Relaxed point defects in AlSbGa3As3 (P3m1)

Each is one defect in a periodic cell, named by the atoms that it adds and removes. Nearby atoms may have rearranged, and its site needn't be the most stable one. Unless it was free, the lattice is the bulk crystal's, which may come from another functional.

One As vacancy (Al7As20Ga21Sb7, charge -3), loosely relaxed in r2SCAN+rVV10:
55
Lattice="-8.1269 -7.0381 0 -10.1586 3.519 0 0 0 -13.4377" pbc="T T T"
Al -8.218 -4.699 -13.425
Al -8.18 2.288 -13.383
Al -14.399 -1.268 -13.192
Sb -7.842 -4.827 -10.808
Sb -12.146 -4.691 -10.81
Sb -10.252 -1.156 -10.832
Sb -6.128 -1.191 -10.806
Sb -2.05 -1.238 -10.82
Sb -8.088 2.645 -10.76
Sb -14.759 -1.457 -10.331
Ga -10.036 -5.861 -9.859
Ga -8.199 -2.434 -9.877
Ga -6.142 1.209 -9.858
Ga -4.091 -2.48 -9.788
Ga -12.347 -2.288 -9.781
Ga -10.046 1.225 -9.84
Ga -16.051 -2.231 -7.727
As -10.108 -5.8 -7.393
As -8.092 -2.278 -7.4
As -10.119 1.193 -7.37
As -6.08 1.17 -7.379
As -12.09 -2.327 -7.326
As -3.964 -2.3 -7.325
Ga -7.961 -4.703 -6.827
Ga -8.084 2.504 -6.77
Ga -12.174 -4.691 -6.612
Ga -14.196 -1.207 -6.581
Ga -10.105 -1.16 -6.57
Ga -6.025 -1.182 -6.615
Ga -1.977 -1.118 -6.606
As -8.071 -4.7 -4.232
As -8.089 2.383 -4.204
As -12.154 -4.682 -4.115
As -14.189 -1.162 -4.094
As -10.139 -1.176 -4.088
As -6.069 -1.171 -4.115
As -2.01 -1.172 -4.109
Ga -10.098 -5.843 -3.337
Ga -8.095 -2.363 -3.33
Ga -16.222 -2.325 -3.289
Ga -10.096 1.208 -3.328
Ga -6.084 1.204 -3.325
Ga -4.044 -2.353 -3.244
Ga -12.193 -2.323 -3.237
As -10.21 -5.878 -0.861
As -8.173 -2.358 -0.856
As -10.198 1.163 -0.853
As -16.347 -2.385 -0.818
As -6.141 1.172 -0.845
As -4.117 -2.415 -0.745
As -12.298 -2.34 -0.743
Al -10.217 -1.191 -0.053
Al -12.23 -4.717 -0.033
Al -6.139 -1.182 -0.031
Al -2.075 -1.201 -0.043

One As vacancy (Al7As20Ga21Sb7, charge +1), relaxed in r2SCAN+rVV10:
55
Lattice="-8.1269 -7.0381 0 -10.1586 3.519 0 0 0 -13.4377" pbc="T T T"
Al -8.131 -4.711 -13.419
Sb -12.16 -4.699 -10.789
Sb -8.112 -4.688 -10.764
Sb -14.229 -1.171 -10.791
Sb -10.142 -1.178 -10.803
Sb -6.105 -1.178 -10.78
Sb -2.006 -1.159 -10.782
Sb -8.11 2.372 -10.786
Ga -12.185 -2.333 -9.795
Ga -4.043 -2.327 -9.792
Ga -10.128 1.176 -9.784
Ga -6.077 1.186 -9.784
Ga -10.127 -5.848 -9.73
Ga -16.25 -2.321 -9.719
Ga -8.124 -2.347 -9.725
As -10.151 -5.859 -7.266
As -16.232 -2.349 -7.257
As -12.191 -2.334 -7.349
As -8.123 -2.318 -7.254
As -4.049 -2.325 -7.348
As -10.145 1.174 -7.334
As -6.089 1.185 -7.334
Ga -12.204 -4.687 -6.543
Ga -8.116 -4.696 -6.506
Ga -14.201 -1.153 -6.541
Ga -10.192 -1.175 -6.524
Ga -6.065 -1.166 -6.533
Ga -2.02 -1.197 -6.539
Ga -8.125 2.309 -6.518
As -12.159 -4.697 -4.086
As -10.222 -1.205 -4.07
As -6.074 -1.195 -4.077
As -1.992 -1.152 -4.085
As -14.242 -1.102 -4.087
As -8.1 2.367 -4.073
Ga -10.153 -5.859 -3.267
Ga -8.145 -2.382 -3.296
Ga -16.308 -2.286 -3.31
Ga -10.126 1.167 -3.253
Ga -12.255 -2.356 -3.247
Ga -4.05 -2.305 -3.223
Ga -6.074 1.146 -3.229
As -10.143 -5.865 -0.808
As -12.223 -2.358 -0.79
As -8.137 -2.389 -0.828
As -16.286 -2.339 -0.831
As -4.062 -2.341 -0.773
As -10.156 1.15 -0.793
As -6.1 1.159 -0.777
Al -12.19 -4.709 -0.017
Al -14.25 -1.181 -0.021
Al -10.174 -1.211 -0.038
Al -6.111 -1.2 -0.015
Al -2.017 -1.187 -0.014
Al -8.138 2.341 -0.027

One As vacancy (Al7As20Ga21Sb7, charge -1), loosely relaxed in r2SCAN+rVV10:
55
Lattice="-8.1269 -7.0381 0 -10.1586 3.519 0 0 0 -13.4377" pbc="T T T"
Al -8.107 2.406 -13.345
Sb -10.233 -1.179 -10.851
Sb -7.718 -4.82 -10.765
Sb -12.091 -4.701 -10.827
Sb -14.641 -1.263 -10.757
Sb -2.005 -1.237 -10.838
Sb -6.177 -1.131 -10.847
Sb -8.054 2.759 -10.623
Ga -10.024 -5.904 -9.794
Ga -8.199 -2.444 -9.835
Ga -4.146 -2.358 -9.796
Ga -12.373 -2.326 -9.816
Ga -10.026 1.179 -9.806
Ga -6.129 1.204 -9.806
As -10.203 -5.853 -7.367
As -12.161 -2.376 -7.378
As -8.146 -2.315 -7.383
As -4.017 -2.33 -7.357
As -10.181 1.121 -7.362
As -6.098 1.098 -7.358
Ga -16.25 -2.408 -7.293
Ga -8.129 -4.702 -6.723
Ga -14.214 -1.204 -6.69
Ga -12.246 -4.72 -6.57
Ga -10.166 -1.201 -6.561
Ga -6.078 -1.231 -6.573
Ga -2.004 -1.161 -6.574
Ga -8.132 2.292 -6.63
As -8.11 -4.703 -4.195
As -14.227 -1.181 -4.17
As -12.18 -4.699 -4.092
As -10.16 -1.178 -4.088
As -6.093 -1.176 -4.097
As -2.014 -1.181 -4.095
As -8.111 2.332 -4.134
Ga -10.114 -5.846 -3.317
Ga -8.118 -2.369 -3.328
Ga -4.056 -2.358 -3.322
Ga -16.246 -2.345 -3.349
Ga -12.214 -2.327 -3.306
Ga -10.117 1.192 -3.281
Ga -6.095 1.192 -3.279
As -16.262 -2.335 -0.885
As -8.129 -2.331 -0.853
As -10.126 -5.833 -0.833
As -12.221 -2.315 -0.821
As -4.064 -2.327 -0.84
As -10.12 1.209 -0.799
As -6.099 1.212 -0.799
Al -12.17 -4.68 -0.057
Al -10.167 -1.162 -0.082
Al -6.101 -1.152 -0.073
Al -2.021 -1.162 -0.072
Al -8.09 -4.67 -0.009
Al -14.278 -1.161 -0.021

One As vacancy (Al7As20Ga21Sb7, charge -2, atomic moments summing to 0.6 μB), loosely relaxed in r2SCAN+rVV10:
55
Lattice="-8.1269 -7.0381 0 -10.1586 3.519 0 0 0 -13.4377" pbc="T T T"
Al -8.112 -4.676 -13.404
Al -14.254 -1.159 -13.43
Al -8.118 2.415 -13.316
Sb -10.196 -1.17 -10.85
Sb -12.124 -4.7 -10.826
Sb -14.549 -1.293 -10.759
Sb -6.148 -1.152 -10.835
Sb -2.013 -1.215 -10.833
Sb -7.763 -4.841 -10.738
Sb -8.067 2.758 -10.594
Ga -8.178 -2.446 -9.852
Ga -10.033 -5.858 -9.835
Ga -4.101 -2.385 -9.833
Ga -12.31 -2.303 -9.839
Ga -10.025 1.2 -9.829
Ga -6.137 1.209 -9.827
As -10.212 -5.845 -7.383
As -12.147 -2.372 -7.382
As -8.141 -2.318 -7.387
As -4.012 -2.33 -7.373
As -10.186 1.122 -7.37
As -6.111 1.102 -7.366
Ga -16.255 -2.401 -7.281
Ga -8.142 -4.711 -6.723
Ga -14.21 -1.208 -6.711
Ga -12.253 -4.723 -6.586
Ga -10.16 -1.202 -6.564
Ga -6.075 -1.234 -6.59
Ga -2.009 -1.156 -6.592
Ga -8.147 2.292 -6.635
As -8.119 -4.704 -4.187
As -14.228 -1.183 -4.177
As -12.19 -4.7 -4.1
As -10.158 -1.176 -4.088
As -6.095 -1.179 -4.106
As -2.019 -1.178 -4.105
As -8.117 2.333 -4.131
Ga -10.126 -5.846 -3.31
Ga -8.119 -2.369 -3.318
Ga -4.055 -2.358 -3.322
Ga -16.248 -2.342 -3.333
Ga -12.212 -2.329 -3.308
Ga -10.124 1.196 -3.275
Ga -6.102 1.188 -3.272
As -16.263 -2.322 -0.866
As -10.139 -5.839 -0.83
As -12.216 -2.321 -0.83
As -8.132 -2.339 -0.846
As -4.068 -2.331 -0.845
As -10.128 1.211 -0.793
As -6.115 1.208 -0.791
Al -10.166 -1.165 -0.07
Al -6.104 -1.161 -0.055
Al -2.033 -1.167 -0.056
Al -12.182 -4.685 -0.045

One As vacancy (Al7As20Ga21Sb7, charge -4, atomic moments summing to 0.6 μB), loosely relaxed in r2SCAN+rVV10:
55
Lattice="-8.1269 -7.0381 0 -10.1586 3.519 0 0 0 -13.4377" pbc="T T T"
Al -8.144 -4.704 -13.371
Al -8.135 2.304 -13.357
Al -14.271 -1.207 -13.332
Sb -12.123 -4.69 -10.798
Sb -10.188 -1.165 -10.813
Sb -2.012 -1.217 -10.795
Sb -6.149 -1.14 -10.794
Sb -7.761 -4.867 -10.714
Sb -8.085 2.732 -10.709
Sb -14.601 -1.337 -10.633
Ga -10.027 -5.851 -9.796
Ga -8.171 -2.47 -9.825
Ga -4.099 -2.405 -9.798
Ga -12.311 -2.283 -9.792
Ga -10.008 1.218 -9.793
Ga -6.157 1.247 -9.821
Ga -16.244 -2.331 -8.104
As -8.132 -2.329 -7.356
As -6.117 1.193 -7.355
As -10.108 -5.813 -7.346
As -4.031 -2.364 -7.34
As -12.206 -2.317 -7.335
As -10.118 1.203 -7.33
Ga -7.856 -4.787 -6.695
Ga -14.474 -1.329 -6.674
Ga -8.104 2.629 -6.687
Ga -12.185 -4.698 -6.626
Ga -10.16 -1.167 -6.595
Ga -6.074 -1.168 -6.632
Ga -2.024 -1.15 -6.621
As -12.172 -4.695 -4.118
As -8.097 -4.706 -4.145
As -14.23 -1.174 -4.142
As -10.159 -1.19 -4.102
As -6.092 -1.167 -4.126
As -2.019 -1.18 -4.111
As -8.118 2.364 -4.143
Ga -10.121 -5.859 -3.302
Ga -8.109 -2.368 -3.314
Ga -4.061 -2.356 -3.283
Ga -16.235 -2.339 -3.267
Ga -12.212 -2.335 -3.29
Ga -10.122 1.183 -3.299
Ga -6.098 1.196 -3.318
As -10.168 -5.872 -0.82
As -16.279 -2.368 -0.81
As -12.229 -2.351 -0.802
As -8.143 -2.358 -0.831
As -4.085 -2.375 -0.791
As -10.174 1.168 -0.82
As -6.106 1.168 -0.834
Al -12.197 -4.716 -0.022
Al -10.181 -1.191 -0.036
Al -6.113 -1.181 -0.02
Al -2.052 -1.194 -0.018

One Sb vacancy (Al7As21Ga21Sb6, charge +3), relaxed in r2SCAN+rVV10:
55
Lattice="-8.1269 -7.0381 0 -10.1586 3.519 0 0 0 -13.4377" pbc="T T T"
Sb -12.153 -4.679 -10.831
Sb -10.248 -1.303 -10.816
Sb -6.102 -1.218 -10.822
Sb -1.878 -1.158 -10.823
Sb -14.296 -1.042 -10.825
Sb -8.139 2.371 -10.817
Ga -12.343 -2.359 -9.705
Ga -3.998 -2.217 -9.694
Ga -10.076 1.069 -9.699
Ga -6.073 1.167 -9.746
Ga -10.315 -5.967 -9.626
Ga -16.053 -2.422 -9.611
Ga -8.153 -2.13 -9.622
As -12.214 -2.347 -7.289
As -4.051 -2.335 -7.283
As -10.153 1.149 -7.287
As -6.093 1.167 -7.315
As -10.175 -5.869 -7.243
As -16.252 -2.358 -7.231
As -8.123 -2.345 -7.242
Ga -12.231 -4.693 -6.49
Ga -8.139 -4.712 -6.489
Ga -14.215 -1.169 -6.482
Ga -10.191 -1.196 -6.492
Ga -6.069 -1.172 -6.49
Ga -2.02 -1.214 -6.486
Ga -8.127 2.286 -6.494
As -12.198 -4.691 -4.049
As -8.12 -4.699 -4.023
As -14.21 -1.163 -4.042
As -10.167 -1.183 -4.048
As -6.074 -1.171 -4.045
As -2.01 -1.193 -4.043
As -8.117 2.322 -4.049
Ga -10.178 -5.876 -3.294
Ga -16.213 -2.361 -3.294
Ga -12.188 -2.341 -3.267
Ga -8.114 -2.308 -3.296
Ga -4.043 -2.332 -3.263
Ga -10.137 1.168 -3.265
Ga -6.083 1.178 -3.26
As -10.207 -5.887 -0.803
As -16.218 -2.371 -0.802
As -12.213 -2.342 -0.807
As -8.128 -2.294 -0.799
As -4.054 -2.326 -0.8
As -10.152 1.154 -0.8
As -6.102 1.176 -0.794
Al -8.134 -4.695 -0.632
Al -12.215 -4.681 -0.06
Al -10.194 -1.194 -0.055
Al -6.075 -1.17 -0.055
Al -2.009 -1.199 -0.059
Al -14.221 -1.149 -0.063
Al -8.138 2.316 -0.051

One Sb vacancy (Al7As21Ga21Sb6, charge -3), loosely relaxed in r2SCAN+rVV10:
55
Lattice="-8.1269 -7.0381 0 -10.1586 3.519 0 0 0 -13.4377" pbc="T T T"
Al -12.134 -4.716 -13.402
Al -14.255 -1.191 -13.417
Al -10.161 -1.161 -13.434
Al -6.123 -1.186 -13.414
Al -2.015 -1.139 -13.405
Al -8.088 2.355 -13.429
Al -8.1 -4.68 -12.852
Sb -10.251 -1.239 -10.782
Sb -8.004 2.377 -10.769
Sb -11.9 -4.827 -10.725
Sb -6.303 -1.354 -10.746
Sb -14.52 -1.184 -10.748
Sb -1.946 -0.983 -10.735
Ga -6.812 -5.733 -10.068
Ga -8.388 -3.058 -10.108
Ga -9.33 -5.442 -9.875
Ga -12.392 -2.419 -9.84
Ga -4.053 -2.293 -9.81
Ga -10.105 1.14 -9.831
Ga -5.991 1.051 -9.773
As -16.301 -2.307 -7.454
As -10.085 -5.822 -7.392
As -8.139 -2.366 -7.447
As -12.216 -2.337 -7.347
As -4.059 -2.322 -7.326
As -10.144 1.175 -7.34
As -6.075 1.175 -7.312
Ga -12.133 -4.71 -6.553
Ga -14.276 -1.199 -6.558
Ga -10.119 -1.214 -6.555
Ga -2.015 -1.132 -6.557
Ga -8.129 2.406 -6.567
Ga -8.104 -4.668 -6.471
Ga -6.155 -1.213 -6.547
As -12.158 -4.694 -4.062
As -14.231 -1.167 -4.064
As -10.155 -1.182 -4.061
As -6.102 -1.178 -4.058
As -2.021 -1.155 -4.066
As -8.112 2.364 -4.072
As -8.107 -4.679 -4.019
Ga -10.142 1.185 -3.26
Ga -6.07 1.185 -3.259
Ga -10.117 -5.844 -3.186
Ga -16.25 -2.33 -3.189
Ga -12.194 -2.335 -3.245
Ga -8.124 -2.34 -3.182
Ga -4.052 -2.327 -3.24
As -12.203 -2.342 -0.768
As -4.054 -2.332 -0.762
As -10.142 1.197 -0.79
As -6.056 1.176 -0.78
As -10.062 -5.812 -0.727
As -8.142 -2.389 -0.727
As -16.315 -2.311 -0.73

One Sb vacancy (Al7As21Ga21Sb6, charge +1), loosely relaxed in r2SCAN+rVV10:
55
Lattice="-8.1269 -7.0381 0 -10.1586 3.519 0 0 0 -13.4377" pbc="T T T"
Al -12.218 -4.663 -13.418
Al -10.19 -1.197 -13.41
Al -6.072 -1.167 -13.398
Al -1.995 -1.177 -13.411
Al -14.215 -1.118 -13.433
Al -8.14 2.336 -13.4
Sb -12.099 -4.792 -10.75
Sb -14.295 -1.026 -10.764
Sb -10.102 -1.403 -10.742
Sb -6.284 -1.304 -10.73
Sb -1.85 -0.989 -10.746
Sb -8.132 2.631 -10.741
Ga -8.149 -3.145 -9.763
Ga -12.33 -2.402 -9.764
Ga -4.013 -2.141 -9.761
Ga -10.04 1.056 -9.797
Ga -9.766 -5.535 -9.734
Ga -6.451 -5.433 -9.725
Ga -6.177 1.141 -9.734
As -10.118 -5.857 -7.29
As -8.135 -2.451 -7.33
As -12.23 -2.369 -7.319
As -16.305 -2.329 -7.285
As -4.048 -2.332 -7.321
As -10.141 1.12 -7.339
As -6.105 1.142 -7.301
Ga -10.167 -1.242 -6.558
Ga -12.196 -4.722 -6.535
Ga -14.245 -1.178 -6.539
Ga -6.113 -1.231 -6.544
Ga -2.002 -1.205 -6.543
Ga -8.144 2.313 -6.541
Ga -8.139 -4.725 -6.354
As -12.203 -4.693 -4.068
As -14.201 -1.161 -4.072
As -10.16 -1.182 -4.081
As -6.082 -1.177 -4.072
As -2.007 -1.195 -4.07
As -8.124 2.326 -4.069
As -8.12 -4.703 -3.893
Ga -10.208 -5.894 -3.265
Ga -16.178 -2.371 -3.266
Ga -12.18 -2.34 -3.262
Ga -8.115 -2.281 -3.267
Ga -4.045 -2.328 -3.259
Ga -10.14 1.168 -3.252
Ga -6.092 1.174 -3.248
As -10.221 -5.879 -0.789
Al -8.129 -4.684 -0.769
As -16.193 -2.362 -0.79
As -12.211 -2.327 -0.787
As -8.122 -2.267 -0.788
As -4.045 -2.3 -0.78
As -10.149 1.161 -0.768
As -6.106 1.185 -0.758

One Sb vacancy (Al7As21Ga21Sb6, charge -1), loosely relaxed in r2SCAN+rVV10:
55
Lattice="-8.1269 -7.0381 0 -10.1586 3.519 0 0 0 -13.4377" pbc="T T T"
Al -12.179 -4.644 -13.406
Al -14.237 -1.105 -13.412
Al -10.171 -1.126 -13.416
Al -6.103 -1.107 -13.413
Al -2.011 -1.092 -13.413
Al -8.138 2.435 -13.406
Al -8.136 -4.477 -13.344
Ga -8.131 -3.75 -10.873
Sb -9.996 -1.532 -10.776
Sb -6.358 -1.405 -10.767
Sb -12.064 -4.885 -10.736
Sb -14.316 -1.151 -10.734
Sb -1.885 -1.141 -10.733
Sb -8.143 2.529 -10.729
Ga -12.267 -2.467 -9.767
Ga -4.09 -2.252 -9.754
Ga -10.03 0.935 -9.785
Ga -9.702 -5.709 -9.734
Ga -6.534 -5.573 -9.716
Ga -6.177 1.056 -9.731
As -8.121 -2.391 -7.515
As -10.102 -5.84 -7.289
As -12.198 -2.355 -7.31
As -16.293 -2.308 -7.285
As -4.067 -2.312 -7.298
As -10.14 1.13 -7.321
As -6.107 1.15 -7.287
Ga -12.184 -4.714 -6.535
Ga -10.079 -1.257 -6.539
Ga -14.229 -1.168 -6.532
Ga -6.188 -1.245 -6.524
Ga -2.007 -1.174 -6.531
Ga -8.144 2.352 -6.527
Ga -8.126 -4.607 -6.426
As -10.166 -1.151 -4.067
As -6.088 -1.138 -4.057
As -12.181 -4.682 -4.048
As -8.127 -4.642 -3.986
As -14.222 -1.143 -4.046
As -2.012 -1.139 -4.043
As -8.128 2.391 -4.037
Ga -8.121 -2.273 -3.272
Ga -10.138 -5.82 -3.207
Ga -16.256 -2.285 -3.207
Ga -12.186 -2.319 -3.244
Ga -4.051 -2.298 -3.24
Ga -10.144 1.2 -3.237
Ga -6.094 1.214 -3.233
As -8.131 -2.203 -0.853
As -12.209 -2.284 -0.765
As -4.053 -2.259 -0.759
As -10.155 1.239 -0.756
As -10.118 -5.762 -0.734
As -16.298 -2.234 -0.729
As -6.1 1.258 -0.749

One Sb vacancy (Al7As21Ga21Sb6, charge -2, atomic moments summing to 0.5 μB), loosely relaxed in r2SCAN+rVV10:
55
Lattice="-8.1269 -7.0381 0 -10.1586 3.519 0 0 0 -13.4377" pbc="T T T"
Al -12.155 -4.658 -13.379
Al -14.257 -1.128 -13.39
Al -10.181 -1.113 -13.421
Al -6.102 -1.111 -13.404
Al -2.013 -1.103 -13.405
Al -8.119 2.415 -13.403
Al -8.131 -4.496 -13.223
Sb -10.089 -1.447 -10.788
Sb -6.346 -1.376 -10.762
Sb -11.922 -4.884 -10.706
Ga -8.207 -3.54 -10.745
Sb -14.48 -1.21 -10.714
Sb -1.915 -1.16 -10.73
Sb -8.065 2.442 -10.735
Ga -6.758 -5.7 -9.769
Ga -12.326 -2.451 -9.814
Ga -4.106 -2.3 -9.78
Ga -10.033 0.973 -9.825
Ga -6.058 1.053 -9.763
Ga -9.488 -5.747 -9.725
As -8.126 -2.376 -7.517
As -10.083 -5.832 -7.298
As -16.301 -2.303 -7.322
As -12.2 -2.342 -7.336
As -4.07 -2.308 -7.307
As -10.139 1.148 -7.343
As -6.09 1.167 -7.305
Ga -12.171 -4.701 -6.547
Ga -14.238 -1.172 -6.546
Ga -10.083 -1.238 -6.549
Ga -6.186 -1.228 -6.532
Ga -2.007 -1.164 -6.541
Ga -8.14 2.373 -6.544
Ga -8.112 -4.603 -6.43
As -12.169 -4.674 -4.055
As -14.227 -1.146 -4.053
As -10.17 -1.149 -4.065
As -6.087 -1.138 -4.055
As -2.018 -1.14 -4.05
As -8.12 2.389 -4.051
As -8.121 -4.64 -3.988
Ga -8.123 -2.273 -3.251
Ga -10.13 -5.82 -3.2
Ga -16.257 -2.292 -3.199
Ga -12.194 -2.316 -3.234
Ga -4.052 -2.306 -3.234
Ga -10.142 1.207 -3.246
Ga -6.078 1.219 -3.237
As -12.216 -2.293 -0.754
As -4.056 -2.279 -0.755
As -8.137 -2.224 -0.828
As -10.15 1.243 -0.773
As -6.076 1.249 -0.755
As -10.102 -5.773 -0.73
As -16.311 -2.25 -0.727

One Ga vacancy (Al7As21Ga20Sb7, charge -3), loosely relaxed in r2SCAN+rVV10:
55
Lattice="-8.1269 -7.0381 0 -10.1586 3.519 0 0 0 -13.4377" pbc="T T T"
Al -12.19 -4.704 -13.418
Al -14.218 -1.172 -13.353
Al -10.169 -1.182 -13.43
Al -6.106 -1.174 -13.41
Al -2.046 -1.183 -13.412
Al -8.126 -4.702 -13.308
Al -8.124 2.349 -13.298
Sb -12.149 -4.69 -10.766
Sb -10.152 -1.18 -10.778
Sb -6.123 -1.156 -10.752
Sb -2.021 -1.195 -10.759
Sb -7.763 -4.906 -10.667
Sb -14.533 -1.347 -10.742
Sb -8.094 2.748 -10.646
Ga -10.029 -5.807 -9.816
Ga -8.144 -2.498 -9.841
Ga -4.069 -2.448 -9.844
Ga -12.296 -2.251 -9.84
Ga -10 1.224 -9.828
Ga -6.173 1.251 -9.832
As -16.276 -2.351 -7.53
As -10.147 -5.859 -7.338
As -8.146 -2.366 -7.35
As -4.07 -2.366 -7.348
As -12.219 -2.323 -7.345
As -10.142 1.184 -7.341
As -6.112 1.189 -7.343
Ga -12.193 -4.698 -6.563
Ga -6.109 -1.185 -6.575
Ga -2.038 -1.193 -6.557
Ga -8.057 -4.755 -6.533
Ga -14.323 -1.237 -6.546
Ga -10.168 -1.181 -6.547
Ga -8.135 2.424 -6.536
As -12.188 -4.698 -4.071
As -8.122 -4.702 -4.054
As -14.237 -1.178 -4.063
As -10.162 -1.178 -4.062
As -6.104 -1.174 -4.081
As -2.035 -1.184 -4.068
As -8.129 2.351 -4.056
Ga -12.195 -2.339 -3.252
Ga -10.149 -5.863 -3.24
Ga -16.251 -2.341 -3.209
Ga -8.123 -2.348 -3.242
Ga -4.067 -2.339 -3.249
Ga -10.148 1.184 -3.232
Ga -6.097 1.183 -3.247
As -10.152 -5.862 -0.772
As -8.134 -2.354 -0.772
As -16.257 -2.339 -0.771
As -12.203 -2.346 -0.789
As -4.077 -2.346 -0.784
As -10.158 1.185 -0.762
As -6.109 1.181 -0.775

One Ga vacancy (Al7As21Ga20Sb7, charge -1), loosely relaxed in r2SCAN+rVV10:
55
Lattice="-8.1269 -7.0381 0 -10.1586 3.519 0 0 0 -13.4377" pbc="T T T"
Al -12.169 -4.698 -13.435
Al -8.086 -4.694 -13.396
Al -14.276 -1.188 -13.433
Al -8.099 2.328 -13.361
Sb -12.06 -4.702 -10.762
Sb -14.665 -1.303 -10.763
Sb -2.016 -1.257 -10.77
Sb -10.25 -1.17 -10.772
Sb -6.195 -1.127 -10.772
Sb -7.679 -4.847 -10.728
Sb -8.032 2.736 -10.714
Ga -8.216 -2.485 -9.793
Ga -4.176 -2.413 -9.765
Ga -12.41 -2.326 -9.761
Ga -9.995 1.214 -9.774
Ga -6.131 1.23 -9.777
Ga -9.98 -5.918 -9.74
As -16.267 -2.34 -7.54
As -10.123 -5.861 -7.302
As -8.151 -2.361 -7.327
As -4.079 -2.356 -7.312
As -12.238 -2.324 -7.312
As -10.129 1.187 -7.317
As -6.1 1.194 -7.319
Ga -12.185 -4.697 -6.545
Ga -8.031 -4.74 -6.515
Ga -14.338 -1.228 -6.522
Ga -10.171 -1.178 -6.539
Ga -6.118 -1.173 -6.547
Ga -2.031 -1.192 -6.543
Ga -8.119 2.443 -6.529
As -12.173 -4.695 -4.064
As -8.113 -4.696 -4.052
As -14.231 -1.173 -4.058
As -10.165 -1.178 -4.06
As -6.101 -1.17 -4.067
As -2.028 -1.183 -4.06
As -8.118 2.349 -4.063
Ga -10.134 -5.86 -3.251
Ga -16.245 -2.344 -3.259
Ga -12.199 -2.337 -3.252
Ga -8.123 -2.343 -3.257
Ga -4.067 -2.341 -3.256
Ga -10.138 1.183 -3.254
Ga -6.083 1.19 -3.261
As -10.13 -5.855 -0.772
As -16.264 -2.372 -0.827
As -12.213 -2.336 -0.772
As -8.133 -2.342 -0.785
As -4.069 -2.342 -0.777
As -10.139 1.182 -0.781
As -6.077 1.183 -0.79
Al -10.173 -1.174 -0.013
Al -6.103 -1.164 -0.006
Al -2.023 -1.182 -0.007

One Ga vacancy (Al7As21Ga20Sb7, charge -2, atomic moments summing to 0.6 μB), loosely relaxed in r2SCAN+rVV10:
55
Lattice="-8.1269 -7.0381 0 -10.1586 3.519 0 0 0 -13.4377" pbc="T T T"
Al -12.181 -4.701 -13.423
Al -8.111 -4.699 -13.351
Al -14.249 -1.184 -13.4
Al -6.105 -1.171 -13.427
Al -2.035 -1.182 -13.43
Al -8.112 2.337 -13.332
Sb -12.1 -4.701 -10.757
Sb -14.569 -1.314 -10.755
Sb -10.211 -1.166 -10.775
Sb -2.02 -1.227 -10.765
Sb -6.163 -1.148 -10.762
Sb -7.725 -4.872 -10.701
Sb -8.059 2.748 -10.685
Ga -9.992 -5.864 -9.78
Ga -8.192 -2.487 -9.822
Ga -4.12 -2.422 -9.797
Ga -12.345 -2.298 -9.788
Ga -9.994 1.227 -9.802
Ga -6.15 1.238 -9.807
As -16.271 -2.345 -7.537
As -10.134 -5.862 -7.318
As -8.149 -2.362 -7.34
As -4.076 -2.361 -7.325
As -12.227 -2.326 -7.318
As -10.135 1.186 -7.328
As -6.108 1.191 -7.332
Ga -12.19 -4.703 -6.553
Ga -6.116 -1.179 -6.559
Ga -8.045 -4.747 -6.526
Ga -14.333 -1.235 -6.535
Ga -10.169 -1.18 -6.542
Ga -2.036 -1.195 -6.55
Ga -8.128 2.434 -6.532
As -12.182 -4.697 -4.067
As -8.119 -4.699 -4.054
As -14.234 -1.178 -4.061
As -10.164 -1.177 -4.061
As -6.102 -1.173 -4.072
As -2.032 -1.182 -4.064
As -8.124 2.35 -4.059
Ga -12.197 -2.338 -3.254
Ga -4.067 -2.342 -3.254
Ga -6.091 1.186 -3.254
Ga -10.143 -5.86 -3.247
Ga -16.25 -2.342 -3.234
Ga -8.124 -2.346 -3.25
Ga -10.144 1.184 -3.244
As -10.144 -5.857 -0.774
As -16.264 -2.356 -0.8
As -12.206 -2.342 -0.781
As -8.134 -2.349 -0.78
As -4.072 -2.345 -0.781
As -10.148 1.184 -0.774
As -6.093 1.181 -0.782
Al -10.171 -1.176 -0.003

One Al vacancy (Al6As21Ga21Sb7, charge -3), relaxed in r2SCAN+rVV10:
55
Lattice="-8.1269 -7.0381 0 -10.1586 3.519 0 0 0 -13.4377" pbc="T T T"
Sb -8.116 -4.699 -11.1
Sb -12.154 -4.723 -10.805
Sb -14.247 -1.192 -10.809
Sb -10.119 -1.192 -10.808
Sb -6.129 -1.187 -10.805
Sb -2.027 -1.134 -10.81
Sb -8.108 2.389 -10.808
Ga -10.021 -5.786 -9.789
Ga -8.118 -2.489 -9.788
Ga -16.363 -2.265 -9.783
Ga -12.186 -2.342 -9.812
Ga -4.052 -2.332 -9.812
Ga -10.141 1.18 -9.816
Ga -6.085 1.179 -9.787
As -10.149 -5.851 -7.318
As -8.134 -2.353 -7.317
As -16.266 -2.33 -7.315
As -12.193 -2.341 -7.341
As -4.068 -2.339 -7.341
As -10.161 1.183 -7.343
As -6.099 1.18 -7.325
Ga -12.19 -4.704 -6.505
Ga -14.229 -1.184 -6.508
Ga -10.165 -1.181 -6.511
Ga -6.108 -1.19 -6.509
Ga -2.04 -1.18 -6.511
Ga -8.138 2.343 -6.506
Ga -8.134 -4.704 -6.441
As -12.18 -4.69 -4.045
As -8.123 -4.691 -3.996
As -14.226 -1.176 -4.048
As -10.148 -1.173 -4.049
As -6.096 -1.18 -4.05
As -2.031 -1.159 -4.047
As -8.129 2.353 -4.046
Ga -12.183 -2.33 -3.221
Ga -4.053 -2.338 -3.22
Ga -10.158 1.185 -3.219
Ga -6.089 1.182 -3.236
Ga -10.162 -5.856 -3.117
Ga -16.233 -2.343 -3.119
Ga -8.12 -2.321 -3.129
As -4.098 -2.393 -0.759
As -12.152 -2.345 -0.76
As -10.197 1.222 -0.759
As -6.104 1.167 -0.774
As -10.037 -5.786 -0.705
As -8.147 -2.485 -0.719
As -16.391 -2.275 -0.709
Al -12.134 -4.765 -0.075
Al -14.277 -1.285 -0.074
Al -10.069 -1.166 -0.073
Al -6.19 -1.215 -0.074
Al -2.11 -1.089 -0.075
Al -8.115 2.425 -0.077
